Relaxed structures from a DFT study of a free-standing (001) film of 6 cation layers cut from polar orthorhombic (Pca21) ZrO2; polar axis c, with 2 H2O taken up on each face per 27 Å² cell, faces named by its polarization as cut

They can include metastable forms, forms that only their symmetry keeps from distorting, and reference structures, such as a clean host or a free molecule. Many lattices were held, and may come from another functional. Learned potentials proposed many of the starting structures, and made any amorphous part.

A film (8 H, 28 O and 12 Zr atoms), relaxed in r2SCAN+rVV10:
48
Lattice="5.0622 0 0 0 5.2732 0 0 0 30.8" pbc="T T F"
H 2.493 1.438 6.989
H 2.574 4.075 6.989
H 4.063 0.218 7.73
H 1.002 2.855 7.729
O 2.217 1.791 7.839
O 2.848 4.427 7.84
O 4.735 0.914 7.94
O 0.33 3.55 7.94
Zr 1.23 0.015 9.051
Zr 3.836 2.651 9.051
O 2.593 1.073 10.267
O 0.066 1.63 10.335
O 2.473 3.71 10.267
O 4.999 4.267 10.335
Zr 3.785 0.059 11.593
Zr 1.28 2.696 11.593
O 2.533 1.64 12.844
O 2.533 4.277 12.845
O 5.05 1.073 12.881
O 0.015 3.709 12.88
Zr 1.255 0.019 14.13
Zr 3.81 2.655 14.13
O 2.535 1.053 15.388
O 0 1.626 15.414
O 2.531 3.69 15.388
O 0.004 4.262 15.415
Zr 3.786 0.02 16.672
Zr 1.28 2.657 16.672
O 2.547 1.606 17.924
O 2.519 4.243 17.924
O 0.003 1.039 17.956
O 0 3.676 17.956
Zr 3.815 2.619 19.21
Zr 1.251 5.256 19.21
O 2.468 1.04 20.471
O 5.005 1.596 20.533
O 2.599 3.677 20.471
O 0.062 4.232 20.533
Zr 3.758 0.01 21.751
Zr 1.308 2.647 21.752
O 2.861 1.746 22.866
O 2.205 4.383 22.867
O 0.318 0.87 22.96
O 4.748 3.506 22.96
H 3.535 2.442 23.074
H 1.532 5.078 23.074
H 0.044 1.222 23.811
H 5.022 3.859 23.811

A film (8 H, 28 O and 12 Zr atoms), relaxed in r2SCAN+rVV10:
48
Lattice="5.0622 0 0 0 5.2732 0 0 0 31.4" pbc="T T F"
H 2.472 0.206 6.996
H 2.559 2.843 6.995
O 2.172 0.567 7.834
O 2.859 3.204 7.833
H 0.914 1.708 7.967
H 4.118 4.344 7.967
O 0.296 2.418 8.244
O 4.735 5.054 8.246
Zr 3.656 1.495 9.141
Zr 1.376 4.132 9.142
O 2.348 2.558 10.283
O 2.683 5.195 10.284
O 4.899 1.125 10.748
O 0.133 3.761 10.749
Zr 1.077 2.244 11.908
Zr 3.955 4.88 11.908
O 2.509 1.017 12.889
O 2.523 3.653 12.887
O 5.05 0.819 13.298
O 5.044 3.456 13.3
Zr 3.593 2.231 14.273
Zr 1.44 4.868 14.273
O 2.742 0.646 15.425
O 2.292 3.283 15.423
O 4.825 2.041 15.928
O 0.209 4.68 15.929
Zr 3.973 0.461 17.082
Zr 1.059 3.096 17.081
O 2.513 1.87 18.048
O 2.523 4.502 18.054
O 5.055 1.681 18.47
O 5.039 4.312 18.465
Zr 1.433 0.446 19.432
Zr 3.597 3.087 19.451
O 2.678 1.552 20.594
O 2.347 4.192 20.622
O 0.152 0.181 21.035
O 4.84 2.803 21.098
Zr 3.907 1.204 22.214
Zr 1.053 3.907 22.225
O 2.159 0.313 23.108
O 2.81 2.939 23.165
H 1.481 0.962 23.388
O 0.334 2.207 23.541
O 4.642 4.846 23.462
H 3.892 4.213 23.55
H 2.414 2.593 23.973
H 5.037 2.423 24.405
